Relaxed structures: amorphous SiO2/HfO2 with an oxide layer of 50% Sr and 50% Tb

Each slab has the added oxide between SiO2 below and HfO2 above. Learned potentials melted, quenched and relaxed it. DFT then relaxed only its middle, for up to 12 steps.

A slab (Hf24O106Si24Sr4Tb4), relaxed in r2SCAN:
162
Lattice="10.5 0 0 0 10.5 0 0 0 29" pbc="T T F"
O 0.985 2.749 5.111
O 1.237 5.369 5.238
O 4.037 5.784 5.309
O 2.121 0.061 5.485
O 10.129 0.573 5.486
O 2.299 7.861 5.463
O 9.185 4.072 5.694
Si 1.067 1.28 5.821
Si 0.334 4.105 5.808
O 6.572 4.59 5.797
Si 2.515 6.272 5.786
O 8.583 8.67 5.791
O 7.373 2.01 5.873
O 6.233 7.219 5.857
Si 5.492 5.781 6.123
Si 7.741 3.559 6.325
O 6.373 9.893 6.33
Si 1.964 9.177 6.36
Si 9.562 9.841 6.399
Si 7.108 8.425 6.489
Si 7.122 0.737 6.888
O 0.416 9.106 6.91
O 8.574 0.166 7.415
O 1.441 1.63 7.389
O 0.587 4.054 7.409
O 2.531 6.176 7.404
O 5.068 5.57 7.683
O 2.905 9.26 7.686
O 7.752 3.458 7.98
O 3.155 3.699 7.954
O 7.347 8.009 8.049
O 6.284 1.317 8.145
Si 1.657 3.068 8.126
Si 3.575 5.255 8.238
O 5.083 9.262 8.943
Si 7.324 2.27 9.045
Si 3.483 9.307 9.202
Si 6.314 8.277 9.344
O 8.635 1.407 9.543
O 1.533 3.26 9.745
O 3.255 5.398 9.825
O 2.927 0.182 9.967
O 2.982 8.038 10.035
O 5.818 6.961 10.07
O 6.676 2.83 10.392
O 7.106 9.18 10.444
Sr 0.695 7.809 10.596
O 0.493 1.056 10.697
Si 2.112 4.494 10.653
Si 9.391 1.027 10.929
O 0.906 5.434 11.12
Si 1.937 0.535 11.224
O 9.232 9.95 11.463
Tb 4.351 6.837 11.606
O 8.009 4.66 11.659
Si 7.446 3.109 11.838
O 8.482 7.356 11.839
Si 7.978 8.934 11.755
O 3.116 4.087 11.882
O 8.789 2.123 11.951
O 1.624 9.638 12.002
O 2.595 1.573 12.289
Si 7.73 5.991 12.567
O 4.127 8.794 12.579
O 2.043 7.25 12.81
O 6.17 6.151 12.919
O 6.47 2.828 13.035
Si 2.714 3.025 13.122
Si 2.584 8.782 13.114
O 7.214 9.303 13.123
Tb 0.44 5.565 13.359
O 1.349 3.663 13.668
Sr 4.719 0.435 13.913
O 8.698 5.734 13.861
O 3.839 2.832 14.23
O 2.519 9.632 14.457
Si 7.467 9.49 14.747
O 8.388 0.346 14.824
Sr 5.8 4.197 14.796
O 0.597 6.925 15.162
O 8.198 8.272 15.508
O 6.083 9.699 15.52
O 7.429 2.711 15.963
Tb 9.085 6.256 16.038
Si 8.431 1.421 16.064
O 10.025 1.763 16.186
O 0.181 4.629 16.167
O 3.534 7.015 16.173
Sr 0.908 10.09 16.166
Hf 1.897 5.971 16.343
O 7.855 0.676 17.42
Hf 0.346 3.157 17.509
O 8.019 4.953 17.48
Tb 6.984 8.655 17.544
O 2.317 4.352 17.592
O 5.24 4.25 17.782
O 1.9 1.819 17.865
O 5.578 6.973 17.945
O 5.298 1.782 17.981
Hf 7.006 3.098 18.027
O 1.732 6.901 18.038
O 9 7.312 18.006
Hf 3.694 7.944 17.989
O 2.458 9.536 18.107
O 10.196 10.108 18.309
O 9.015 2.744 18.402
Hf 3.637 2.931 18.394
O 5.09 9.424 18.448
O 0.182 4.49 19.129
Hf 8.942 0.918 19.313
Hf 8.761 5.477 19.342
Hf 5.489 5.613 19.416
Hf 1.589 0.195 19.506
Hf 5.493 0.482 19.507
Hf 1.862 5.525 19.543
O 7.762 9.621 19.471
Hf 9.492 8.508 19.585
O 7.076 4.33 19.719
O 3.606 4.303 19.829
O 3.677 6.913 19.822
O 3.648 1.366 19.912
O 7.099 1.708 19.905
O 0.24 1.662 19.997
O 7.335 6.866 20.004
O 0.053 6.783 20.067
O 0.449 9.395 20.487
O 1.965 0.416 21.628
O 5.474 0.42 21.625
O 8.975 0.419 21.621
O 1.962 5.668 21.629
O 5.472 5.673 21.625
O 8.969 5.672 21.632
O 1.967 2.94 21.827
O 5.47 2.944 21.818
O 8.968 2.947 21.819
O 1.977 8.193 21.824
O 5.477 8.196 21.816
O 8.98 8.194 21.824
Hf 0.216 1.826 22.11
Hf 3.72 1.829 22.113
Hf 7.221 1.828 22.107
Hf 0.226 7.077 22.118
Hf 3.726 7.079 22.111
Hf 7.226 7.079 22.112
Hf 1.968 4.412 23.213
Hf 5.471 4.413 23.207
Hf 8.969 4.412 23.212
Hf 1.978 9.662 23.213
Hf 5.479 9.662 23.208
Hf 8.979 9.665 23.208
O 0.221 0.451 23.582
O 3.723 0.453 23.581
O 7.23 0.453 23.576
O 0.214 3.26 23.639
O 3.722 3.264 23.638
O 7.218 3.263 23.635
O 0.22 5.701 23.59
O 3.719 5.703 23.579
O 7.217 5.705 23.585
O 0.231 8.509 23.645
O 3.732 8.512 23.639
O 7.226 8.512 23.637

A slab (Hf24O106Si24Sr4Tb4), relaxed in r2SCAN:
162
Lattice="10.5 0 0 0 10.5 0 0 0 29" pbc="T T F"
O 5.09 1.649 5.202
O 2.459 2.173 5.218
O 3.092 10.142 5.185
O 7.808 2.2 5.467
O 2.63 7.328 5.492
Si 3.602 1.123 5.688
O 6.095 4.151 5.729
O 10.441 2.784 5.782
O 9.418 0.23 5.946
Si 6.279 2.517 5.919
O 2.141 4.635 5.876
O 0.182 6.115 5.938
Si 3.26 8.761 6.035
Si 1.507 3.139 6.115
Si 9.194 1.832 6.244
Si 1.749 6.162 6.268
O 4.846 8.746 6.259
O 8.343 5.433 6.375
O 9.32 8.074 6.502
Si 6.777 5.261 6.719
O 6.265 6.781 6.675
O 7.219 9.412 6.797
Si 9.443 6.507 6.874
Si 8.832 9.543 6.898
Si 6.088 8.315 7.165
O 3.617 1.126 7.319
O 6.202 2.205 7.518
O 2.619 8.9 7.513
O 1.699 2.822 7.71
O 8.988 1.961 7.869
O 1.749 6.509 7.875
O 6.53 4.688 8.219
Si 3.077 2.262 8.346
O 4.138 3.494 8.446
O 9.324 9.931 8.397
O 9.465 6.393 8.505
Si 5.746 3.326 8.596
Si 2.61 7.685 8.587
O 5.972 8.357 8.798
O 3.969 6.852 8.901
Si 9.315 0.883 9.1
O 2.726 1.663 9.793
Si 4.972 7.714 9.899
O 1.802 8.077 9.903
O 0.191 0.948 10.027
O 8.058 0.905 10.136
O 6.193 2.856 10.066
Si 9.395 6.325 10.091
O 10.392 5.106 10.354
O 4.254 8.853 10.74
Si 1.46 1.675 10.795
O 7.979 6.016 10.774
Si 7.445 2.234 10.864
O 8.722 3.197 10.928
O 9.969 7.624 10.909
O 5.541 6.616 10.953
O 0.878 3.057 11.3
Si 1.065 7.753 11.292
Si 10.053 3.959 11.42
Si 6.879 6.417 11.895
O 1.601 6.474 12.144
O 2.187 1.166 12.204
O 1.19 9.056 12.216
O 6.93 1.871 12.322
O 7.309 7.95 12.443
Tb 3.333 9.597 12.552
O 9.89 4.508 12.897
Sr 9.392 9.527 12.932
O 3.442 3.583 13.005
O 6.453 5.475 13.09
Sr 4.008 5.898 13.075
O 4.489 1.041 13.194
Si 3.123 2.095 13.337
Si 6.11 1.252 13.571
O 4.886 8.288 13.587
O 6.758 10.228 13.601
Si 6.432 8.616 13.678
Hf 0.561 5.82 13.855
O 9.943 7.412 14.341
O 2.722 9.467 14.677
O 2.527 1.744 14.791
O 6.22 2.17 14.841
O 2.053 6.841 14.872
O 10.4 10.091 14.988
O 7.097 8.094 15.059
O 1.111 4.49 15.201
Tb 6.184 4.282 15.526
O 8.244 5.254 15.59
O 4.535 5.952 15.648
Hf 1.045 8.65 15.55
Hf 3.312 0.273 16.046
Hf 8.642 7.027 15.967
Sr 0.329 2.335 16.249
Hf 2.59 5.37 16.342
Tb 5.302 7.839 16.603
O 5.01 10.031 16.586
O 3.692 3.763 16.762
O 10.454 7.453 16.961
O 2.034 9.563 17.129
O 6.631 3.839 17.517
O 7.369 7.365 17.529
O 2.719 1.385 17.656
O 2.522 6.766 17.844
O 1.298 4.109 17.863
O 10.434 0.448 18.104
Hf 3.15 3.241 18.602
O 4.818 8 18.729
Hf 1.6 0.211 18.883
O 9.406 2.685 18.896
Hf 0.586 7.314 18.957
Sr 5.295 0.003 19.158
O 4.711 2.311 19.243
O 9.628 5.887 19.194
Hf 6.225 3.685 19.348
O 4.325 4.937 19.26
Hf 0.051 4.05 19.445
Hf 7.95 7.314 19.424
O 9.588 8.56 19.355
Tb 8.831 0.472 19.588
Hf 3.645 6.741 19.583
O 1.883 8.845 19.826
O 1.683 2.15 19.865
O 7.179 9.151 19.938
O 7.133 1.896 19.957
O 7.017 5.555 19.973
O 1.704 5.735 19.985
O 0.329 0.283 21.555
O 5.579 0.278 21.567
O 0.325 3.779 21.555
O 5.574 3.773 21.569
O 0.327 7.28 21.557
O 5.576 7.269 21.568
O 2.858 0.278 21.75
O 8.107 0.276 21.76
O 2.854 3.782 21.753
O 8.101 3.773 21.768
O 2.856 7.28 21.753
O 8.105 7.275 21.763
Hf 1.741 2.029 22.034
Hf 1.74 5.53 22.036
Hf 1.741 9.03 22.037
Hf 6.99 2.023 22.055
Hf 6.99 5.524 22.055
Hf 6.993 9.025 22.05
Hf 4.325 0.276 23.147
Hf 9.582 0.277 23.145
Hf 4.323 3.777 23.149
Hf 9.582 3.774 23.147
Hf 4.323 7.276 23.149
Hf 9.58 7.276 23.146
O 0.377 2.029 23.512
O 5.62 2.023 23.527
O 0.376 5.527 23.513
O 5.621 5.522 23.527
O 0.375 9.031 23.511
O 5.62 9.026 23.518
O 3.178 2.029 23.563
O 8.435 2.023 23.58
O 3.178 5.53 23.568
O 8.436 5.527 23.577
O 3.177 9.028 23.571
O 8.434 9.027 23.577

A slab (Hf24O106Si24Sr4Tb4), relaxed in r2SCAN:
162
Lattice="10.5 0 0 0 10.5 0 0 0 29" pbc="T T F"
O 4.387 8.602 5.146
O 2.157 7.042 5.286
O 7.006 9.18 5.311
O 1.742 9.541 5.364
O 4.971 0.527 5.556
O 9.665 8.575 5.573
Si 2.89 8.423 5.721
Si 5.517 9.542 5.863
O 5.868 2.868 6
O 2.182 4.626 6.025
O 10.315 5.756 5.966
O 10.125 0.453 6.093
O 7.888 6.806 6.069
Si 8.16 8.385 6.145
O 8.047 4.34 6.17
Si 0.329 9.527 6.183
O 3.144 2.26 6.309
Si 1.388 6 6.263
Si 4.702 1.822 6.467
O 0.4 2.81 6.484
Si 8.85 5.644 6.634
Si 1.938 3.24 6.788
Si 7.188 3.207 6.892
O 8.286 2.009 7.048
Si 9.874 1.693 7.065
O 3.113 8.473 7.338
O 5.635 9.435 7.476
O 8.072 8.752 7.739
O 0.643 9.047 7.721
O 1.496 6.551 7.795
O 4.987 1.571 8.06
O 8.966 5.626 8.258
Si 1.843 8.073 8.262
O 1.97 3.516 8.373
O 6.578 3.609 8.362
O 10.328 1.296 8.55
Si 6.776 9.222 8.603
Si 5.46 2.721 9.114
O 6.942 0.105 9.396
O 4.169 3.55 9.535
Si 2.647 3.043 9.744
O 2.206 1.461 9.843
Si 9.24 5.458 9.835
O 1.993 8.051 9.84
O 6.566 8.159 9.828
Si 0.6 1.107 9.972
O 8.994 3.904 10.196
O 0.217 6.021 10.257
O 0.259 10.117 10.47
O 5.973 2.196 10.55
O 8.197 6.331 10.684
Si 6.824 0.835 10.822
Si 1.248 7.072 10.912
O 8.304 1.348 11.118
O 0.133 2.16 11.12
O 2.22 3.797 11.081
Si 7.495 7.719 11.117
Si 9.135 2.746 11.34
O 8.631 8.866 11.469
O 2.503 6.343 11.615
Si 10.15 9.404 11.802
O 6.065 0.065 12.013
O 0.568 8.034 12.026
Si 2.672 4.808 12.247
O 6.638 7.395 12.432
O 8.724 3.24 12.779
O 4.154 4.81 12.802
O 3.594 9.881 12.971
Sr 4.283 7.404 13.05
O 10.45 10.284 13.098
Sr 6.404 3.894 13.213
Si 5.037 0.057 13.326
O 1.473 4.764 13.331
O 4.895 1.53 13.977
Tb 1.811 9.682 14.331
Sr 10.007 1.952 14.409
O 5.712 9.44 14.369
Tb 7.224 7.617 14.61
O 7.638 5.455 14.845
Si 1.373 4.423 14.926
O 2.351 3.154 15.136
O 9.196 8.3 15.127
O 10.341 4.172 15.288
O 5.187 6.407 15.255
O 3.031 8.139 15.351
O 6.067 3.225 15.57
O 2.971 0.573 15.768
Hf 4.1 2.395 15.841
O 1.758 5.748 15.795
O 0.524 0.044 15.915
O 8.47 0.892 15.915
Tb 4.594 9.586 16.338
Tb 9.704 6.071 16.356
Hf 3.541 6.422 16.449
Hf 6.443 5.139 16.461
Hf 9.278 9.612 16.599
O 5.352 1.057 16.864
Hf 7.138 1.955 16.858
O 4.317 4.478 16.937
O 7.588 6.818 16.917
O 7.756 3.872 17.432
Hf 1.623 0.835 17.472
O 4.768 7.755 17.546
O 10.229 7.993 17.536
O 7.334 9.326 17.465
O 0.45 2.403 17.71
O 3.21 2.312 17.844
O 10.275 5.344 18.284
O 3.131 9.82 18.283
O 3.081 6.116 18.542
O 0.023 10.375 18.461
Hf 6.912 7.719 18.639
O 6.308 5.653 18.728
O 6.943 1.887 18.795
Hf 3.497 4.072 18.933
Hf 0.023 3.697 19.135
Hf 3.522 8.035 19.218
Hf 7.008 3.853 19.411
Hf 10.39 8.664 19.366
Sr 5.028 0.692 19.549
O 8.524 8.099 19.846
O 5.068 3.281 19.886
O 1.866 3.445 19.888
O 5.346 8.44 19.912
O 8.796 3.274 20.003
O 1.68 8.139 19.974
O 3.475 4.497 21.583
O 6.976 4.494 21.583
O 10.474 4.497 21.582
O 3.481 9.742 21.578
O 6.976 9.746 21.581
O 10.482 9.748 21.578
O 3.478 1.969 21.769
O 6.973 1.968 21.774
O 10.475 1.971 21.776
O 3.475 7.218 21.779
O 6.98 7.216 21.771
O 10.472 7.22 21.777
Hf 1.726 3.086 22.062
Hf 5.224 3.088 22.064
Hf 8.724 3.086 22.064
Hf 1.725 8.334 22.061
Hf 5.228 8.334 22.063
Hf 8.725 8.336 22.062
Hf 3.478 0.498 23.16
Hf 6.974 0.501 23.165
Hf 10.477 0.499 23.162
Hf 3.472 5.748 23.169
Hf 6.976 5.75 23.166
Hf 10.471 5.748 23.167
O 1.723 4.452 23.538
O 5.222 4.456 23.539
O 8.723 4.456 23.538
O 1.73 9.703 23.533
O 5.229 9.706 23.535
O 8.729 9.709 23.53
O 1.729 1.644 23.585
O 5.223 1.649 23.592
O 8.723 1.649 23.591
O 1.719 6.895 23.591
O 5.228 6.897 23.59
O 8.721 6.901 23.597

A slab (Hf24O106Si24Sr4Tb4), relaxed in r2SCAN:
162
Lattice="10.5 0 0 0 10.5 0 0 0 29" pbc="T T F"
O 1.002 2.716 5.191
O 2.278 7.878 5.212
O 2.104 0.169 5.253
O 9.487 4.816 5.308
O 1.642 5.239 5.319
O 3.65 2.209 5.456
O 10.461 9.365 5.515
Si 0.465 4.179 5.733
Si 2.14 1.703 5.805
Si 1.547 9.244 5.794
O 4.192 6.049 5.898
Si 2.596 6.413 5.917
O 9.032 7.354 5.898
O 7.857 9.764 5.861
O 6.905 5.936 5.956
O 5.622 3.816 6.055
O 6.033 1.217 6.227
Si 8.516 5.862 6.169
Si 9.152 8.893 6.327
Si 4.952 2.414 6.403
Si 5.515 5.344 6.57
Si 6.982 0.121 6.93
O 0.287 3.91 7.323
O 2.01 1.713 7.441
O 1.738 9.137 7.398
O 2.138 6.531 7.472
O 8.753 5.523 7.733
O 6.092 9.52 7.76
O 8.085 0.843 7.913
O 4.447 2.524 7.954
O 9.304 9.105 7.962
O 5.449 5.414 8.206
O 3.814 0.083 8.321
Si 2.284 7.912 8.295
Si 9.769 4.477 8.423
Si 3.244 1.565 8.484
O 3.886 8.082 8.543
Si 4.805 9.402 8.731
Si 9.064 10.449 8.872
O 8.773 3.344 9.06
O 10.461 0.58 9.355
O 6.145 3.149 9.554
Si 5.658 4.723 9.64
O 0.022 5.142 9.707
O 1.657 7.96 9.77
O 2.474 1.674 9.897
O 8.152 10.026 10.136
Si 7.607 3.529 10.155
O 5.438 9.553 10.208
O 7.167 5.156 10.259
Si 0.937 1.378 10.42
O 4.453 4.968 10.613
O 0.216 2.768 10.688
Sr 8.998 6.792 10.966
Si 6.81 9.81 11.023
Si 0.463 4.295 11.135
O 2.042 4.428 11.345
Si 1.906 7.851 11.409
O 7.761 2.907 11.598
O 1.008 0.589 11.803
Si 3.388 5.177 11.843
O 3.068 6.772 11.774
O 7.151 8.437 11.795
O 6.581 0.541 12.029
O 0.458 7.602 11.978
O 2.613 9.131 12.158
O 9.999 4.792 12.278
Si 7.451 1.753 12.727
Si 1.96 10.425 12.942
O 8.91 1.364 13.193
O 3.922 4.696 13.25
O 8.188 6.596 13.242
O 3.174 0.84 13.432
Si 7.461 8.019 13.358
O 6.577 2.332 13.943
O 8.49 9.034 14.143
O 1.042 9.938 14.193
Sr 8.56 4.355 14.289
Sr 0.042 7.443 14.333
O 6.148 8.046 14.268
Sr 3.764 8.013 14.573
Tb 4.767 1.259 14.758
Tb 9.714 0.512 14.914
O 1.994 6.428 14.913
Tb 3.21 4.82 15.344
O 9.572 2.571 15.914
O 4.526 9.957 15.998
O 3.991 2.684 16.137
O 4.617 6.245 16.118
O 9.008 6.551 16.109
Tb 7.49 8.193 16.121
O 8.658 10.078 16.599
Hf 9.732 2.946 17.82
O 8.445 4.533 17.831
O 0.489 4.585 17.806
O 3.174 4.655 17.804
O 5.893 8.1 17.824
O 3.277 8.006 17.908
O 0.461 8.095 17.888
Hf 4.488 9.663 17.941
O 0.19 0.999 17.961
O 5.444 1.092 17.974
O 5.735 4.512 17.983
Hf 4.437 2.959 18.053
Hf 9.572 6.237 18.055
Hf 4.426 6.297 18.093
O 8.474 7.997 18.153
Hf 9.659 9.672 18.28
O 2.827 10.171 19.026
O 8.104 2.447 19.067
O 2.838 2.633 19.257
Hf 7.116 4.438 19.4
Hf 1.763 4.601 19.385
Hf 1.81 8.024 19.366
Hf 6.773 1.02 19.509
Hf 1.523 1.102 19.503
Hf 7.019 7.971 19.538
O 8.112 9.99 19.541
O 8.162 6.179 19.668
O 2.906 6.291 19.66
O 0.41 6.306 19.831
O 5.651 2.817 19.944
O 0.353 2.888 19.876
O 5.651 6.366 19.867
O 5.572 9.716 19.886
O 0.44 9.764 19.97
O 1.533 1.057 21.573
O 6.78 1.053 21.561
O 1.537 4.554 21.58
O 6.783 4.559 21.564
O 1.534 8.049 21.573
O 6.782 8.051 21.568
O 4.254 1.045 21.762
O 9.509 1.055 21.763
O 4.259 4.548 21.77
O 9.51 4.552 21.767
O 4.257 8.046 21.768
O 9.508 8.053 21.762
Hf 5.37 2.797 22.045
Hf 0.127 2.803 22.062
Hf 0.128 6.303 22.058
Hf 5.376 6.298 22.056
Hf 0.125 9.802 22.053
Hf 5.371 9.798 22.051
Hf 8.037 1.052 23.147
Hf 2.789 1.044 23.158
Hf 2.792 4.545 23.163
Hf 8.037 4.552 23.15
Hf 2.789 8.044 23.159
Hf 8.04 8.052 23.15
O 1.498 2.797 23.537
O 6.745 2.804 23.513
O 1.497 6.304 23.535
O 6.747 6.303 23.529
O 1.498 9.801 23.525
O 6.745 9.808 23.519
O 3.941 2.792 23.581
O 9.185 2.801 23.583
O 3.941 6.294 23.586
O 9.187 6.304 23.577
O 3.94 9.794 23.584
O 9.187 9.802 23.576

A slab (Hf24O106Si24Sr4Tb4), relaxed in r2SCAN:
162
Lattice="10.5 0 0 0 10.5 0 0 0 29" pbc="T T F"
O 3.56 4.599 5.118
O 1.228 3.155 5.321
O 5.62 2.829 5.445
O 6.222 5.467 5.373
O 1.014 5.761 5.471
O 0.452 0.403 5.716
O 6.392 0.08 5.829
Si 5.069 4.354 5.765
Si 2.032 4.522 5.77
O 8.871 6.285 5.786
O 6.923 8.059 5.894
O 0.21 8.219 5.976
Si 7.275 6.494 6.128
Si 0.953 1.858 6.282
Si 10.4 6.647 6.273
Si 6.131 1.59 6.397
Si 10.399 9.663 6.649
Si 7.186 9.444 6.708
O 8.786 9.761 6.819
O 2.431 1.623 6.892
O 7.603 1.926 6.956
O 10.278 2.245 7.336
O 4.848 4.446 7.372
O 2.263 4.556 7.382
O 5.017 1.381 7.55
O 8.531 4.134 7.712
O 7.056 6.276 7.719
Si 8.781 2.547 7.844
O 0.083 6.417 7.883
Si 3.51 1.493 8.084
O 0.661 9.747 8.094
O 6.623 9.384 8.244
Si 3.548 4.322 8.341
Si 7.683 5.137 8.65
O 3.064 0.186 8.893
O 3.448 2.837 8.988
Si 10.457 5.635 9.296
Si 1.47 10.466 9.301
O 8.9 2.184 9.421
O 0.289 4.047 9.467
O 0.937 1.465 9.611
O 3.457 5.344 9.562
O 8.873 5.856 9.65
O 6.666 4.592 9.72
Si 6.581 9.931 9.802
O 6.063 0.875 10.071
Si 10.367 2.584 10.066
O 1.025 6.341 10.291
O 3.276 7.722 10.501
O 8.04 9.588 10.515
Si 2.605 6.263 10.601
O 5.656 8.758 10.581
O 1.3 9.599 10.648
Sr 5.549 2.92 11.109
Sr 7.088 6.627 11.288
Si 4.292 8.583 11.424
O 10.242 2.663 11.657
O 3.557 9.93 11.909
O 2.863 5.699 12.1
Si 8.409 9.578 12.109
Si 1.897 9.998 12.117
O 5.486 5.138 12.319
O 9.71 0.007 12.456
O 1.481 1.02 12.525
O 8.582 8.071 12.616
O 4.721 7.595 12.686
Si 10.262 1.542 12.87
Si 4.27 5.954 12.93
O 7.195 10.279 12.979
O 5.916 2.056 13.44
O 8.579 2.061 13.417
O 1.593 9.166 13.447
Si 7.236 1.207 13.74
O 0.242 1.955 14.388
O 4.012 5.828 14.492
Sr 10.094 8.22 14.577
O 3.026 2.546 14.724
Tb 2.002 0.57 14.842
O 1.457 6.728 15.329
Sr 5.518 7.696 15.279
O 7.301 1.081 15.415
Tb 2.407 4.433 15.432
Tb 5.046 2.236 15.475
Tb 9.118 2.705 15.705
O 4.079 0.254 15.788
O 7.656 8.821 15.788
O 7.533 4.313 15.952
O 0.351 10.086 16.006
O 0.224 4.139 16.23
O 3.528 8.374 16.431
O 4.397 4.068 16.485
Si 2.235 7.42 16.511
Hf 7.516 10.173 17.07
O 9.217 1.116 17.542
O 5.67 1.138 17.609
O 2.562 6.203 17.649
O 1.239 8.211 17.563
Hf 7.45 5.126 17.656
O 5.658 6.329 17.679
Hf 4.092 10.179 17.69
O 9.269 6.228 17.771
O 2.187 0.655 17.86
O 2.206 3.737 17.901
O 5.984 9.123 18.042
Hf 0.321 10.065 17.959
Hf 0.277 4.688 18.114
O 8.87 3.74 18.3
Hf 4.114 4.748 18.255
O 8.894 9.158 18.297
O 6.15 3.924 18.686
O 3.735 8.664 19.165
Hf 2.202 2.192 19.287
Hf 9.352 7.508 19.336
Hf 5.543 7.551 19.273
Hf 5.63 2.108 19.379
Hf 9.262 2.073 19.36
Hf 2.119 7.518 19.39
O 0.448 3.293 19.577
O 3.915 3.292 19.641
O 0.376 0.849 19.749
O 4.005 0.818 19.731
O 0.502 6.111 19.747
O 7.437 6.651 19.714
O 7.449 1.189 19.822
O 3.986 6.207 19.843
O 0.514 8.715 19.752
O 2.194 2.1 21.472
O 5.697 2.104 21.469
O 9.188 2.107 21.473
O 2.21 7.349 21.465
O 5.704 7.353 21.465
O 9.196 7.354 21.471
O 2.203 4.822 21.665
O 5.703 4.825 21.667
O 9.202 4.828 21.675
O 2.199 10.074 21.661
O 5.703 10.077 21.66
O 9.201 10.076 21.663
Hf 3.951 0.691 21.95
Hf 0.45 0.69 21.954
Hf 7.451 0.696 21.952
Hf 0.455 5.938 21.954
Hf 3.954 5.94 21.951
Hf 7.451 5.944 21.957
Hf 2.205 8.602 23.05
Hf 5.703 8.605 23.049
Hf 2.2 3.354 23.057
Hf 5.699 3.354 23.057
Hf 9.198 3.355 23.061
Hf 9.202 8.607 23.055
O 0.444 2.058 23.427
O 3.949 2.06 23.424
O 7.444 2.062 23.43
O 0.459 7.308 23.421
O 3.958 7.311 23.423
O 7.448 7.313 23.429
O 0.454 4.5 23.487
O 3.948 4.504 23.483
O 7.449 4.505 23.487
O 0.452 9.749 23.48
O 3.952 9.753 23.475
O 7.454 9.756 23.477

A slab (Hf24O106Si24Sr4Tb4), relaxed in r2SCAN:
162
Lattice="10.5 0 0 0 10.5 0 0 0 29" pbc="T T F"
O 8.038 7.598 5.137
O 1.297 8.131 5.222
O 9.515 9.741 5.159
O 1.614 5.299 5.339
O 1.598 0.231 5.386
O 8.597 4.931 5.522
O 2.584 2.646 5.636
O 6.602 9.758 5.615
Si 0.568 9.525 5.72
Si 8.099 9.102 5.766
O 4.185 0.449 6.097
O 0.085 3.268 6.134
Si 1.607 3.85 6.144
Si 8.619 6.443 6.101
Si 1.216 6.733 6.063
Si 2.69 1.112 6.219
O 10.165 6.702 6.502
Si 9.147 3.828 6.598
O 7.977 2.748 6.764
Si 5.559 10.349 6.755
O 0.426 9.484 7.346
O 2.138 6.81 7.398
O 8.351 9.051 7.378
O 6.371 1.012 7.502
O 7.773 6.522 7.473
O 2.039 4.202 7.662
O 2.243 1.185 7.788
O 9.152 0.88 7.964
Si 7.746 1.691 7.959
O 5.19 9.317 7.987
O 9.245 4.48 8.106
Si 9.56 9.828 8.134
Si 2.451 5.575 8.411
O 6.657 4.666 8.733
Si 8.066 5.465 8.654
O 4.051 5.562 8.656
Si 2.489 0.835 9.315
O 7.582 2.029 9.527
Si 5.299 5.102 9.588
Si 4.931 9.674 9.57
O 1.75 9.945 9.613
O 4.042 0.577 9.654
O 1.603 5.866 9.743
O 9.72 9.408 9.694
O 8.652 6.033 10.046
O 1.669 1.98 10.15
O 4.034 8.471 10.266
O 6.279 9.812 10.372
O 4.866 3.884 10.571
O 5.54 6.356 10.602
Si 0.569 9.534 10.597
Si 7.997 1.773 11.078
O 9.547 2.452 11.097
Si 1.542 6.625 11.158
O 1.029 8.149 11.239
Si 0.545 1.867 11.309
Si 4.458 7.349 11.363
Si 9.142 6.264 11.576
O 0.435 0.252 11.7
O 6.676 2.413 11.799
O 3.041 6.569 11.795
O 0.266 5.868 11.898
O 8.243 0.472 11.986
Si 5.333 3.278 11.999
O 8.833 7.727 12.057
Tb 7.179 9.073 12.184
O 8.42 5.169 12.523
O 4.026 2.535 12.621
O 1.171 2.692 12.565
O 5.222 7.897 12.663
O 5.936 4.361 13.096
Si 2.594 2.482 13.457
Si 7.511 4.383 13.609
O 8.406 3.076 13.969
Sr 9.458 0.735 14.182
O 2.395 1.094 14.187
Sr 0.139 4.561 14.155
O 2.482 3.806 14.379
O 7.362 9.144 14.444
Sr 5.838 7.029 14.927
O 7.477 5.133 15.051
Sr 4.04 0.415 15.656
O 7.043 1.202 15.663
O 9.884 2.099 16.198
Tb 7.875 3.171 16.231
Hf 7.255 9.892 16.244
Tb 2.942 4.258 16.45
O 0.833 5.322 16.358
O 4.652 5.583 16.435
O 5.373 9.033 16.496
O 4.276 2.483 16.741
O 9.231 9.744 16.678
O 9.229 3.955 17.939
O 9.373 7.158 17.974
O 0.984 0.294 18.148
Hf 10.447 2.105 18.057
O 1.426 3.48 18.092
O 6.554 3.682 18.086
O 6.498 7.316 18.079
O 1.351 7.539 18.094
O 3.89 0.195 18.185
O 6.461 0.302 18.199
Hf 0.064 5.589 18.153
Hf 10.343 8.982 18.154
Hf 5.405 5.586 18.258
Hf 5.012 2.05 18.508
Hf 5.079 8.914 18.586
O 3.985 4.182 18.81
O 4.08 7.021 18.851
O 8.849 1.87 19.333
O 8.931 9.358 19.511
Hf 2.399 0.258 19.702
Hf 7.885 3.835 19.717
Tb 7.954 7.247 19.72
Hf 7.614 0.328 19.841
Hf 2.369 7.46 19.788
Hf 2.39 3.597 19.857
O 3.599 1.941 19.965
O 9.145 5.361 19.965
O 1.439 5.523 19.991
O 3.566 9.111 20.032
O 1.059 2.015 20.229
O 6.39 2.063 20.248
O 6.446 5.395 20.151
O 1.037 9.053 20.205
O 6.335 9.097 20.221
O 2.258 0.275 21.895
O 7.509 0.274 21.899
O 2.256 3.774 21.897
O 7.508 3.774 21.901
O 2.258 7.274 21.894
O 7.51 7.273 21.9
O 4.98 0.274 22.092
O 10.23 0.274 22.088
O 4.978 3.772 22.091
O 10.228 3.775 22.092
O 4.982 7.273 22.091
O 10.229 7.275 22.091
Hf 0.844 2.026 22.379
Hf 6.096 2.024 22.384
Hf 0.844 5.526 22.378
Hf 6.095 5.522 22.382
Hf 0.845 9.024 22.376
Hf 6.096 9.024 22.381
Hf 3.508 0.272 23.481
Hf 8.761 0.273 23.483
Hf 3.507 3.772 23.482
Hf 8.758 3.773 23.485
Hf 3.509 7.273 23.479
Hf 8.759 7.274 23.484
O 2.213 2.026 23.854
O 4.655 2.023 23.909
O 7.465 2.026 23.859
O 9.906 2.022 23.905
O 2.212 5.529 23.852
O 4.653 5.522 23.904
O 7.463 5.525 23.858
O 9.906 5.524 23.906
O 2.214 9.027 23.851
O 4.655 9.022 23.904
O 7.464 9.027 23.857
O 9.907 9.024 23.904
